Relaxed structures from a DFT study of Y on Ni's site at the 1/2⟨110⟩ edge dislocation in Ni (Fm-3m)

They can include metastable forms and reference structures, such as a clean host or a free molecule. Learned potentials proposed many of the starting structures, and made any amorphous part.

The defect in the dipole's cell (Ni743Y, net moment 475.5 μB), relaxed in RPBE with the first 504 atoms held:
744
Lattice="39.1815 0 0 0.065 24.6281 2.177 0 0 8.7077" pbc="T T T"
Ni 5.108 1.244 0.644
Ni 7.734 1.296 0.631
Ni 10.379 1.299 0.629
Ni 13.014 1.258 0.639
Ni 28.683 6.847 0.636
Ni 23.668 6.92 0.636
Ni 26.174 6.865 0.636
Ni 31.193 6.863 0.636
Ni 33.701 6.915 0.635
Ni 21.172 7.009 0.636
Ni 36.202 7.001 0.634
Ni 18.698 7.128 0.649
Ni 38.684 7.111 0.64
Ni 18.248 1.038 0.679
Ni 39.068 1.021 0.682
Ni 2.495 1.144 0.663
Ni 15.633 1.165 0.658
Ni 1.95 7.242 0.672
Ni 16.267 7.271 0.694
Ni 4.35 7.377 0.751
Ni 13.881 7.39 0.792
Ni 6.726 7.414 0.866
Ni 9.112 7.386 0.933
Ni 11.504 7.396 0.901
Ni 17.029 3.124 1.344
Ni 3.725 3.226 1.322
Ni 14.4 3.247 1.309
Ni 6.372 3.305 1.284
Ni 9.052 3.316 1.261
Ni 11.738 3.307 1.273
Ni 19.637 2.994 1.37
Ni 37.691 2.981 1.375
Ni 1.107 3.103 1.352
Ni 24.971 8.947 1.364
Ni 27.45 8.913 1.356
Ni 29.931 8.911 1.356
Ni 32.411 8.943 1.363
Ni 22.498 9.021 1.375
Ni 34.887 9.013 1.372
Ni 20.04 9.131 1.393
Ni 37.35 9.117 1.386
Ni 0.614 9.246 1.412
Ni 17.6 9.268 1.424
Ni 20.211 15.354 1.45
Ni 3.046 9.382 1.454
Ni 15.171 9.404 1.471
Ni 5.475 9.473 1.51
Ni 12.743 9.474 1.529
Ni 37.196 15.342 1.452
Ni 0.458 15.472 1.48
Ni 17.768 15.489 1.479
Ni 2.919 15.581 1.495
Ni 15.308 15.595 1.495
Ni 5.393 15.655 1.505
Ni 7.874 15.692 1.512
Ni 10.355 15.694 1.513
Ni 12.835 15.663 1.506
Ni 7.901 9.487 1.557
Ni 10.321 9.48 1.565
Ni 7.706 5.32 1.839
Ni 10.4 5.315 1.826
Ni 4.979 5.29 1.928
Ni 13.115 5.297 1.888
Ni 18.449 5.08 2.047
Ni 2.304 5.186 2.016
Ni 15.824 5.208 1.991
Ni 21.026 4.964 2.076
Ni 36.318 4.956 2.081
Ni 38.884 5.065 2.058
Ni 23.775 11.042 2.103
Ni 26.235 10.99 2.083
Ni 31.156 10.986 2.083
Ni 33.618 11.035 2.101
Ni 21.322 11.14 2.126
Ni 36.073 11.129 2.122
Ni 38.519 11.255 2.146
Ni 6.521 23.87 2.143
Ni 9.123 23.899 2.14
Ni 11.729 23.88 2.143
Ni 18.88 11.273 2.152
Ni 1.777 11.389 2.175
Ni 16.441 11.41 2.183
Ni 4.22 11.498 2.208
Ni 13.998 11.509 2.219
Ni 6.668 11.551 2.242
Ni 19.109 17.493 2.223
Ni 38.304 17.478 2.225
Ni 1.602 17.592 2.234
Ni 16.632 17.608 2.233
Ni 4.101 17.68 2.233
Ni 6.608 17.737 2.232
Ni 11.627 17.743 2.233
Ni 14.134 17.693 2.233
Ni 9.118 17.758 2.233
Ni 1.325 23.69 2.171
Ni 16.931 23.709 2.169
Ni 3.924 23.797 2.155
Ni 14.329 23.814 2.152
Ni 9.111 11.559 2.261
Ni 11.552 11.55 2.251
Ni 1.19 1.083 2.85
Ni 16.941 1.103 2.846
Ni 3.801 1.199 2.83
Ni 14.324 1.217 2.825
Ni 6.419 1.277 2.813
Ni 9.055 1.302 2.806
Ni 11.7 1.285 2.81
Ni 29.938 6.85 2.813
Ni 24.92 6.888 2.813
Ni 27.428 6.852 2.813
Ni 32.447 6.885 2.813
Ni 22.418 6.961 2.812
Ni 34.953 6.954 2.812
Ni 19.931 7.065 2.817
Ni 37.446 7.053 2.812
Ni 0.732 7.174 2.829
Ni 17.476 7.196 2.843
Ni 19.554 0.973 2.865
Ni 37.765 0.959 2.868
Ni 3.156 7.313 2.882
Ni 15.07 7.342 2.914
Ni 20.15 13.279 2.883
Ni 37.253 13.266 2.881
Ni 0.512 13.399 2.909
Ni 17.709 13.417 2.911
Ni 2.961 13.516 2.931
Ni 15.26 13.531 2.935
Ni 5.305 19.762 2.947
Ni 7.85 19.805 2.942
Ni 10.393 19.809 2.942
Ni 12.938 19.773 2.947
Ni 5.539 7.412 2.986
Ni 12.693 7.405 3.028
Ni 5.42 13.593 2.951
Ni 7.882 13.627 2.967
Ni 10.342 13.628 2.97
Ni 12.802 13.6 2.956
Ni 0.195 19.583 2.977
Ni 18.051 19.599 2.978
Ni 2.755 19.685 2.958
Ni 15.489 19.701 2.958
Ni 7.917 7.398 3.088
Ni 10.31 7.385 3.107
Ni 7.709 3.316 3.446
Ni 10.396 3.313 3.439
Ni 38.988 3.041 3.541
Ni 18.335 3.058 3.535
Ni 2.413 3.166 3.515
Ni 15.718 3.189 3.505
Ni 5.044 3.275 3.48
Ni 13.074 3.287 3.467
Ni 26.21 8.926 3.536
Ni 28.69 8.908 3.532
Ni 31.171 8.923 3.536
Ni 23.733 8.979 3.546
Ni 33.65 8.973 3.544
Ni 20.934 2.935 3.558
Ni 36.397 2.925 3.561
Ni 21.267 9.072 3.56
Ni 36.121 9.061 3.555
Ni 18.818 9.197 3.583
Ni 38.576 9.179 3.574
Ni 1.832 9.315 3.608
Ni 16.385 9.34 3.623
Ni 18.992 15.424 3.644
Ni 38.416 15.409 3.645
Ni 3.975 21.765 3.647
Ni 6.55 21.832 3.638
Ni 11.697 21.841 3.638
Ni 14.274 21.78 3.647
Ni 9.123 21.859 3.636
Ni 4.26 9.437 3.658
Ni 13.957 9.45 3.677
Ni 6.689 9.487 3.714
Ni 9.111 9.482 3.743
Ni 11.531 9.481 3.729
Ni 1.686 15.53 3.666
Ni 16.54 15.546 3.665
Ni 4.155 15.623 3.677
Ni 14.072 15.634 3.678
Ni 6.633 15.678 3.686
Ni 9.115 15.697 3.69
Ni 11.595 15.683 3.687
Ni 1.394 21.666 3.663
Ni 16.857 21.684 3.663
Ni 9.055 5.318 4.001
Ni 11.751 5.312 4.023
Ni 6.346 5.315 4.052
Ni 14.48 5.262 4.12
Ni 19.742 5.019 4.241
Ni 37.598 5.008 4.248
Ni 0.997 5.125 4.218
Ni 17.145 5.144 4.201
Ni 3.63 5.245 4.156
Ni 22.306 4.915 4.263
Ni 35.04 4.909 4.266
Ni 25.005 11.011 4.269
Ni 32.387 11.005 4.269
Ni 22.548 11.086 4.291
Ni 34.847 11.077 4.288
Ni 20.1 11.204 4.315
Ni 37.297 11.19 4.31
Ni 0.557 11.322 4.337
Ni 17.661 11.343 4.344
Ni 2.625 23.747 4.339
Ni 5.222 23.839 4.325
Ni 15.63 23.765 4.337
Ni 7.821 23.89 4.318
Ni 10.426 23.895 4.318
Ni 13.029 23.852 4.323
Ni 2.998 11.449 4.368
Ni 5.444 11.532 4.402
Ni 12.774 11.536 4.413
Ni 15.22 11.467 4.377
Ni 7.89 11.559 4.431
Ni 10.331 11.557 4.436
Ni 0.359 17.538 4.409
Ni 2.849 17.64 4.411
Ni 17.874 17.554 4.407
Ni 5.354 17.713 4.409
Ni 12.881 17.723 4.41
Ni 15.385 17.654 4.41
Ni 7.863 17.752 4.409
Ni 10.373 17.755 4.41
Ni 18.234 23.647 4.355
Ni 39.206 23.63 4.357
Ni 18.248 1.038 5.032
Ni 39.068 1.021 5.036
Ni 2.495 1.144 5.017
Ni 5.109 1.244 4.998
Ni 15.633 1.165 5.012
Ni 7.734 1.296 4.985
Ni 10.379 1.299 4.983
Ni 13.014 1.258 4.993
Ni 28.683 6.847 4.99
Ni 23.668 6.92 4.989
Ni 26.174 6.865 4.99
Ni 31.193 6.863 4.99
Ni 33.701 6.915 4.989
Ni 21.172 7.009 4.99
Ni 36.202 7.001 4.988
Ni 18.698 7.128 5.003
Ni 38.684 7.111 4.994
Ni 1.95 7.242 5.026
Ni 16.267 7.271 5.048
Ni 21.369 13.211 5.044
Ni 36.033 13.2 5.043
Ni 4.35 7.376 5.105
Ni 13.881 7.39 5.146
Ni 18.93 13.349 5.075
Ni 38.473 13.333 5.073
Ni 1.735 13.461 5.097
Ni 16.486 13.479 5.1
Ni 4.189 13.56 5.118
Ni 6.651 13.615 5.137
Ni 9.112 13.63 5.148
Ni 11.572 13.618 5.142
Ni 14.032 13.571 5.123
Ni 1.477 19.636 5.143
Ni 4.031 19.727 5.128
Ni 14.212 19.741 5.128
Ni 16.768 19.653 5.144
Ni 6.578 19.788 5.12
Ni 9.122 19.812 5.119
Ni 11.665 19.796 5.121
Ni 6.726 7.414 5.22
Ni 9.112 7.386 5.287
Ni 11.504 7.395 5.255
Ni 6.372 3.305 5.638
Ni 9.051 3.316 5.615
Ni 11.738 3.307 5.626
Ni 19.637 2.994 5.724
Ni 37.691 2.981 5.728
Ni 1.107 3.103 5.706
Ni 17.029 3.124 5.698
Ni 3.725 3.226 5.675
Ni 14.4 3.247 5.663
Ni 24.971 8.947 5.717
Ni 27.45 8.913 5.71
Ni 29.931 8.911 5.71
Ni 32.411 8.943 5.716
Ni 22.498 9.021 5.729
Ni 34.887 9.013 5.726
Ni 20.04 9.131 5.746
Ni 37.35 9.117 5.739
Ni 0.614 9.246 5.765
Ni 17.6 9.268 5.778
Ni 3.046 9.382 5.808
Ni 15.171 9.404 5.825
Ni 37.196 15.342 5.806
Ni 20.211 15.354 5.804
Ni 0.458 15.472 5.834
Ni 17.768 15.489 5.833
Ni 2.919 15.581 5.849
Ni 15.308 15.595 5.849
Ni 0.1 21.609 5.85
Ni 18.153 21.625 5.85
Ni 2.686 21.719 5.832
Ni 15.564 21.736 5.831
Ni 5.263 21.803 5.819
Ni 12.985 21.815 5.818
Ni 7.837 21.851 5.813
Ni 10.41 21.855 5.814
Ni 5.475 9.473 5.864
Ni 7.901 9.487 5.911
Ni 10.321 9.48 5.919
Ni 12.743 9.474 5.883
Ni 5.393 15.655 5.858
Ni 7.874 15.692 5.866
Ni 10.355 15.694 5.867
Ni 12.835 15.663 5.86
Ni 7.706 5.32 6.193
Ni 10.4 5.315 6.18
Ni 13.115 5.297 6.241
Ni 15.824 5.208 6.345
Ni 4.98 5.29 6.282
Ni 21.026 4.964 6.43
Ni 36.318 4.956 6.435
Ni 18.449 5.08 6.401
Ni 38.884 5.065 6.412
Ni 2.304 5.186 6.37
Ni 26.235 10.99 6.437
Ni 31.156 10.986 6.437
Ni 23.775 11.042 6.457
Ni 33.618 11.035 6.455
Ni 21.322 11.14 6.479
Ni 36.073 11.129 6.476
Ni 18.88 11.273 6.506
Ni 38.519 11.255 6.5
Ni 1.777 11.389 6.529
Ni 16.441 11.41 6.537
Ni 1.325 23.69 6.525
Ni 16.931 23.709 6.523
Ni 3.924 23.797 6.508
Ni 14.329 23.814 6.506
Ni 6.521 23.87 6.497
Ni 9.123 23.899 6.494
Ni 11.729 23.88 6.496
Ni 4.22 11.498 6.562
Ni 13.998 11.509 6.572
Ni 6.668 11.551 6.596
Ni 9.111 11.559 6.614
Ni 11.552 11.55 6.605
Ni 19.109 17.493 6.577
Ni 38.304 17.478 6.579
Ni 1.602 17.592 6.588
Ni 16.632 17.608 6.587
Ni 4.101 17.68 6.587
Ni 6.608 17.737 6.586
Ni 11.627 17.743 6.587
Ni 14.134 17.693 6.587
Ni 9.118 17.758 6.587
Ni 19.554 0.973 7.219
Ni 37.765 0.959 7.222
Ni 1.19 1.083 7.204
Ni 16.941 1.103 7.2
Ni 3.801 1.199 7.184
Ni 14.324 1.217 7.179
Ni 6.419 1.277 7.167
Ni 9.056 1.302 7.16
Ni 11.699 1.285 7.164
Ni 29.938 6.85 7.167
Ni 24.92 6.888 7.167
Ni 27.428 6.852 7.167
Ni 32.447 6.885 7.167
Ni 22.418 6.961 7.166
Ni 34.953 6.954 7.166
Ni 19.931 7.065 7.171
Ni 37.446 7.053 7.167
Ni 0.732 7.174 7.183
Ni 17.476 7.196 7.197
Ni 3.156 7.313 7.236
Ni 20.15 13.279 7.237
Ni 37.253 13.266 7.235
Ni 15.07 7.342 7.268
Ni 5.539 7.412 7.34
Ni 0.512 13.399 7.263
Ni 17.709 13.417 7.265
Ni 2.961 13.516 7.285
Ni 15.26 13.531 7.289
Ni 5.42 13.593 7.305
Ni 7.882 13.627 7.321
Ni 10.342 13.628 7.324
Ni 12.802 13.6 7.31
Ni 0.195 19.583 7.331
Ni 18.051 19.599 7.332
Ni 2.755 19.685 7.312
Ni 15.489 19.701 7.312
Ni 5.305 19.762 7.3
Ni 7.85 19.805 7.296
Ni 10.393 19.809 7.296
Ni 12.938 19.773 7.301
Ni 7.917 7.398 7.442
Ni 12.694 7.405 7.382
Ni 10.31 7.385 7.461
Ni 5.044 3.275 7.834
Ni 7.709 3.316 7.8
Ni 10.396 3.314 7.793
Ni 13.074 3.287 7.821
Ni 20.934 2.935 7.912
Ni 36.397 2.925 7.915
Ni 38.988 3.041 7.895
Ni 18.335 3.058 7.889
Ni 2.413 3.167 7.869
Ni 15.718 3.19 7.859
Ni 26.21 8.926 7.89
Ni 28.69 8.908 7.886
Ni 31.171 8.923 7.89
Ni 23.733 8.979 7.9
Ni 33.65 8.973 7.898
Ni 21.267 9.072 7.914
Ni 36.121 9.061 7.909
Ni 18.818 9.197 7.937
Ni 38.576 9.179 7.928
Ni 1.832 9.315 7.962
Ni 16.385 9.34 7.977
Ni 4.26 9.437 8.012
Ni 13.957 9.45 8.031
Ni 18.992 15.424 7.998
Ni 38.416 15.409 7.999
Ni 1.686 15.53 8.02
Ni 16.54 15.546 8.019
Ni 4.155 15.623 8.031
Ni 14.072 15.634 8.032
Ni 6.633 15.678 8.04
Ni 9.115 15.697 8.045
Ni 11.595 15.683 8.042
Ni 1.394 21.666 8.017
Ni 16.857 21.684 8.016
Ni 3.975 21.765 8.001
Ni 6.55 21.832 7.992
Ni 11.697 21.841 7.992
Ni 14.274 21.78 8.001
Ni 9.123 21.859 7.99
Ni 6.689 9.487 8.068
Ni 9.111 9.482 8.098
Ni 11.531 9.481 8.083
Ni 6.346 5.315 8.406
Ni 9.054 5.318 8.355
Ni 11.751 5.312 8.377
Ni 3.63 5.245 8.51
Ni 14.48 5.262 8.474
Ni 22.306 4.915 8.617
Ni 35.04 4.909 8.62
Ni 19.742 5.019 8.595
Ni 37.598 5.008 8.602
Ni 0.997 5.125 8.572
Ni 17.145 5.144 8.556
Ni 25.005 11.011 8.623
Ni 32.387 11.005 8.623
Ni 22.548 11.086 8.645
Ni 34.847 11.077 8.642
Ni 20.1 11.204 8.669
Ni 37.297 11.19 8.664
Ni 0.557 11.322 8.691
Ni 17.661 11.343 8.698
Ni 2.998 11.449 8.722
Ni 15.22 11.467 8.731
Ni 18.234 23.647 8.709
Ni 39.206 23.63 8.711
Ni 2.625 23.747 8.694
Ni 5.222 23.839 8.679
Ni 15.63 23.765 8.691
Ni 7.821 23.89 8.672
Ni 10.426 23.895 8.672
Ni 13.029 23.852 8.677
Ni 5.444 11.532 8.757
Ni 12.774 11.536 8.767
Ni 7.89 11.559 8.785
Ni 10.331 11.557 8.79
Ni 0.359 17.538 8.763
Ni 2.85 17.64 8.765
Ni 17.874 17.554 8.761
Ni 5.354 17.713 8.763
Ni 12.881 17.723 8.764
Ni 15.385 17.654 8.764
Ni 7.863 17.752 8.763
Ni 10.373 17.755 8.764
Ni 21.369 13.211 9.398
Ni 36.033 13.2 9.397
Ni 18.93 13.349 9.429
Ni 38.473 13.333 9.427
Ni 1.735 13.461 9.452
Ni 16.486 13.479 9.454
Ni 4.189 13.56 9.472
Ni 6.651 13.615 9.491
Ni 9.112 13.63 9.502
Ni 11.572 13.618 9.496
Ni 14.032 13.571 9.477
Ni 1.477 19.636 9.497
Ni 4.031 19.727 9.482
Ni 14.212 19.741 9.482
Ni 16.768 19.653 9.498
Ni 6.578 19.788 9.475
Ni 9.121 19.812 9.473
Ni 11.665 19.796 9.475
Ni 0.1 21.609 10.204
Ni 18.153 21.625 10.204
Ni 2.686 21.719 10.186
Ni 15.564 21.736 10.185
Ni 5.263 21.803 10.173
Ni 12.985 21.815 10.173
Ni 7.837 21.851 10.168
Ni 10.41 21.855 10.168
Ni 28.663 0.647 0.687
Ni 26.045 0.728 0.695
Ni 31.28 0.725 0.695
Ni 23.452 0.814 0.693
Ni 33.871 0.807 0.694
Ni 20.848 0.925 0.695
Ni 36.472 0.914 0.696
Ni 27.513 15.086 1.347
Ni 29.892 15.083 1.349
Ni 27.388 2.728 1.387
Ni 29.948 2.728 1.387
Ni 24.812 2.797 1.387
Ni 32.523 2.793 1.388
Ni 22.229 2.889 1.382
Ni 35.103 2.881 1.385
Ni 25.075 15.111 1.383
Ni 32.33 15.106 1.385
Ni 22.647 15.229 1.421
Ni 34.759 15.221 1.423
Ni 28.705 17.727 1.966
Ni 26.137 4.807 2.094
Ni 28.674 4.779 2.098
Ni 31.212 4.805 2.095
Ni 23.588 4.873 2.088
Ni 33.759 4.869 2.09
Ni 28.695 10.965 2.082
Ni 26.377 17.1 2.065
Ni 31.031 17.096 2.069
Ni 23.987 17.233 2.15
Ni 33.423 17.229 2.155
Ni 21.566 17.364 2.198
Ni 35.846 17.354 2.201
Ni 27.346 23.268 2.202
Ni 30.101 23.265 2.2
Ni 24.727 23.363 2.184
Ni 32.719 23.359 2.185
Ni 22.113 23.485 2.198
Ni 35.331 23.475 2.198
Ni 19.521 23.596 2.188
Ni 37.92 23.581 2.19
Ni 27.482 13.036 2.809
Ni 29.917 13.034 2.81
Ni 25.032 13.064 2.831
Ni 32.368 13.058 2.831
Ni 27.364 0.663 2.858
Ni 29.962 0.663 2.859
Ni 24.743 0.771 2.879
Ni 32.581 0.767 2.879
Ni 22.151 0.867 2.871
Ni 35.171 0.859 2.872
Ni 34.812 13.149 2.855
Ni 22.589 13.157 2.856
Ni 23.129 19.363 2.999
Ni 34.3 19.355 2.996
Ni 20.572 19.482 2.978
Ni 36.856 19.469 2.977
Ni 25.931 19.264 3.1
Ni 31.519 19.259 3.089
Ni 26.288 15.09 3.541
Ni 28.702 15.138 3.502
Ni 31.117 15.086 3.543
Ni 28.668 2.713 3.564
Ni 31.231 2.75 3.565
Ni 23.519 2.844 3.564
Ni 26.104 2.751 3.564
Ni 33.815 2.838 3.565
Ni 23.861 15.169 3.579
Ni 33.545 15.163 3.581
Ni 21.432 15.292 3.615
Ni 35.974 15.281 3.617
Ni 24.589 21.322 3.677
Ni 32.85 21.32 3.677
Ni 35.444 21.445 3.688
Ni 21.992 21.455 3.688
Ni 19.424 21.573 3.68
Ni 38.01 21.558 3.68
Ni 28.715 19.317 3.821
Ni 27.175 21.273 3.863
Ni 30.269 21.267 3.855
Ni 27.514 17.204 4.189
Ni 29.894 17.195 4.191
Ni 24.865 4.834 4.268
Ni 27.407 4.786 4.273
Ni 29.942 4.785 4.274
Ni 32.484 4.831 4.269
Ni 27.464 10.97 4.257
Ni 29.926 10.968 4.258
Ni 25.162 17.178 4.284
Ni 32.246 17.175 4.291
Ni 28.726 23.201 4.332
Ni 22.772 17.302 4.352
Ni 34.639 17.294 4.356
Ni 20.338 17.426 4.387
Ni 37.075 17.413 4.389
Ni 26.01 23.336 4.371
Ni 31.435 23.332 4.371
Ni 23.422 23.417 4.368
Ni 34.023 23.411 4.368
Ni 20.821 23.535 4.368
Ni 36.621 23.523 4.369
Ni 28.663 0.647 5.024
Ni 26.071 0.693 5.041
Ni 31.256 0.692 5.042
Ni 20.849 0.925 5.048
Ni 36.471 0.913 5.05
Ni 26.255 13.041 4.994
Ni 28.699 13.03 4.975
Ni 31.144 13.037 4.995
Ni 23.808 13.104 5.02
Ni 33.592 13.097 5.019
Ni 23.446 0.821 5.053
Ni 33.878 0.814 5.054
Ni 24.404 19.306 5.158
Ni 33.028 19.301 5.157
Ni 21.835 19.421 5.157
Ni 35.594 19.411 5.155
Ni 19.299 19.538 5.151
Ni 38.128 19.524 5.15
Ni 27.078 19.267 5.515
Ni 30.371 19.259 5.494
Ni 27.388 2.719 5.742
Ni 29.947 2.718 5.742
Ni 24.818 2.787 5.738
Ni 32.517 2.784 5.739
Ni 22.228 2.891 5.739
Ni 35.105 2.883 5.741
Ni 25.067 15.118 5.735
Ni 27.497 15.094 5.691
Ni 29.908 15.091 5.692
Ni 32.338 15.113 5.737
Ni 22.644 15.23 5.775
Ni 34.762 15.221 5.777
Ni 28.729 21.133 5.886
Ni 25.779 21.299 5.881
Ni 31.655 21.297 5.882
Ni 23.267 21.399 5.865
Ni 34.17 21.392 5.865
Ni 20.707 21.515 5.86
Ni 36.728 21.502 5.859
Ni 28.705 17.213 6.335
Ni 26.138 4.803 6.447
Ni 31.211 4.802 6.447
Ni 23.589 4.871 6.441
Ni 33.758 4.867 6.444
Ni 28.695 10.963 6.43
Ni 26.337 17.125 6.434
Ni 31.072 17.12 6.44
Ni 28.674 4.777 6.45
Ni 23.967 17.247 6.502
Ni 33.444 17.241 6.505
Ni 27.385 23.214 6.5
Ni 30.064 23.216 6.503
Ni 22.115 23.482 6.548
Ni 35.329 23.473 6.549
Ni 19.523 23.594 6.54
Ni 37.918 23.579 6.541
Ni 21.555 17.363 6.551
Ni 35.858 17.353 6.553
Ni 24.71 23.381 6.564
Ni 32.736 23.376 6.563
Ni 27.371 0.65 7.216
Ni 29.954 0.649 7.216
Ni 24.767 0.747 7.216
Ni 32.558 0.744 7.217
Ni 22.15 0.871 7.228
Ni 35.172 0.862 7.229
Ni 27.475 13.015 7.156
Ni 29.924 13.013 7.156
Ni 25.028 13.063 7.183
Ni 32.371 13.057 7.183
Ni 34.813 13.149 7.209
Ni 22.588 13.158 7.21
Ni 23.073 19.37 7.342
Ni 34.355 19.362 7.34
Ni 20.558 19.482 7.331
Ni 36.869 19.47 7.33
Ni 25.553 19.242 7.361
Ni 31.873 19.238 7.36
Ni 28.724 19.234 7.66
Ni 28.668 2.709 7.919
Ni 31.23 2.748 7.915
Ni 23.527 2.836 7.913
Ni 26.105 2.751 7.914
Ni 33.807 2.83 7.915
Ni 28.703 15.046 7.852
Ni 26.281 15.076 7.894
Ni 31.125 15.071 7.896
Ni 23.857 15.171 7.933
Ni 33.549 15.164 7.935
Ni 27.156 21.15 7.919
Ni 30.285 21.155 7.926
Ni 21.431 15.293 7.97
Ni 35.976 15.282 7.972
Ni 21.982 21.463 8.044
Ni 35.454 21.453 8.043
Ni 19.422 21.574 8.032
Ni 38.012 21.559 8.032
Ni 32.884 21.345 8.069
Ni 24.554 21.35 8.071
Ni 27.546 17.089 8.543
Ni 29.864 17.086 8.549
Ni 24.864 4.835 8.62
Ni 27.407 4.786 8.626
Ni 29.942 4.785 8.626
Ni 32.484 4.832 8.622
Ni 27.464 10.963 8.612
Ni 29.926 10.962 8.612
Ni 25.163 17.172 8.651
Ni 32.248 17.167 8.655
Ni 22.768 17.305 8.71
Ni 34.644 17.297 8.714
Ni 20.338 17.428 8.745
Ni 37.076 17.415 8.747
Ni 28.723 23.194 8.656
Ni 26.084 23.267 8.715
Ni 31.365 23.267 8.716
Ni 23.412 23.429 8.732
Ni 34.032 23.421 8.731
Ni 20.818 23.539 8.723
Ni 36.624 23.527 8.724
Ni 26.258 13.037 9.349
Ni 28.699 13.013 9.333
Ni 31.141 13.033 9.35
Ni 23.808 13.104 9.373
Ni 33.591 13.097 9.373
Ni 26.772 19.114 9.437
Ni 30.657 19.11 9.438
Ni 21.818 19.426 9.517
Ni 35.61 19.415 9.516
Ni 19.292 19.539 9.506
Ni 38.135 19.524 9.505
Ni 24.341 19.313 9.565
Ni 33.089 19.307 9.561
Ni 25.85 21.269 10.237
Ni 31.588 21.266 10.235
Ni 23.252 21.405 10.229
Ni 34.185 21.398 10.228
Ni 20.7 21.518 10.216
Ni 36.735 21.505 10.216
Y 28.717 20.828 10.274
